Relaxed structures: P4/mmm NbIr(110) on P4/mmm FePd(100)

2 cells of NbIr(110) on 3 of FePd(100), with [001] along [001]; the film is strained by +0.4% and −3.5% in the plane and +1.4% along its normal. The learned potential PET-MAD placed the film on the substrate, for up to three pairs of terminations. DFT then relaxed up to 6 Å on each side of the interface, with the rest of the substrate held and the rest of the film rigid, and the same atoms of each slab alone.

The interface (15 Fe, 12 Ir, 12 Nb and 15 Pd atoms), relaxed in r2SCAN+rVV10:
54
Lattice="0 3.7214 0 -8.0997 0 0 0 0 38.4" pbc="T T F"
Pd -6.75 1.861 6.94
Pd -4.05 1.861 6.94
Pd -1.35 1.861 6.94
Fe -5.4 0 8.29
Fe -2.7 0 8.29
Fe 0 0 8.29
Pd -6.75 1.861 9.64
Pd -4.05 1.861 9.64
Pd -1.35 1.861 9.64
Fe -5.4 0 10.99
Fe -2.7 0 10.99
Fe 0 0 10.99
Pd -6.75 1.861 12.34
Pd -4.05 1.861 12.34
Pd -1.35 1.861 12.34
Fe -5.4 0 13.69
Fe -2.7 0 13.69
Fe 0 0 13.69
Pd -6.75 1.861 15.041
Pd -4.051 1.861 15.018
Pd -1.352 1.861 15.041
Fe -5.401 0.002 16.336
Fe -2.703 0.002 16.336
Fe -0.002 0.002 16.354
Pd -4.053 1.863 17.723
Pd -6.765 1.864 17.788
Pd -1.34 1.864 17.788
Fe -5.415 0.003 18.94
Fe -2.691 0.003 18.94
Fe -0.003 0.005 19.062
Nb -4.054 1.871 20.689
Nb -0.006 1.865 20.835
Ir -6.14 0.005 21.208
Ir -1.972 0.006 21.209
Ir -4.056 0.015 23.076
Nb -6.038 1.871 23.092
Nb -2.072 1.871 23.094
Ir -0.006 0.019 23.16
Ir -6.077 0.003 25.188
Ir -2.033 0.003 25.189
Nb -4.056 1.862 25.208
Nb -0.006 1.863 25.196
Ir -4.054 0.004 27.254
Ir -0.004 0.004 27.254
Nb -6.08 1.875 27.255
Nb -2.03 1.875 27.255
Nb -8.096 1.844 29.315
Nb -4.046 1.844 29.315
Ir -6.072 3.713 29.308
Ir -2.022 3.713 29.308
Ir -8.09 3.717 31.279
Ir -4.04 3.717 31.279
Nb -6.055 2.014 31.439
Nb -2.005 2.014 31.439

The strained slab of P4/mmm NbIr(110) alone (12 Ir and 12 Nb atoms), relaxed in r2SCAN+rVV10:
24
Lattice="0 3.7214 0 -8.0997 0 0 0 0 24" pbc="T T F"
Nb -3.967 2.104 6.694
Nb -0.076 2.103 6.696
Ir -6.075 3.604 6.949
Ir -2.025 0.026 6.972
Nb -6.074 1.833 8.847
Nb -2.025 1.868 8.913
Ir -8.088 3.702 8.908
Ir -4.062 3.703 8.908
Ir -6.075 0.013 10.96
Ir -2.025 0.017 10.963
Nb -4.052 1.879 10.971
Nb 0 1.879 10.972
Ir -8.098 0.008 13.027
Ir -4.049 0.008 13.027
Nb -6.074 1.879 13.029
Nb -2.025 1.879 13.029
Nb -8.091 1.848 15.089
Nb -4.041 1.848 15.089
Ir -6.067 3.717 15.081
Ir -2.017 3.717 15.081
Ir -8.085 0 17.052
Ir -4.035 0 17.052
Nb -6.05 2.018 17.213
Nb -2 2.018 17.213
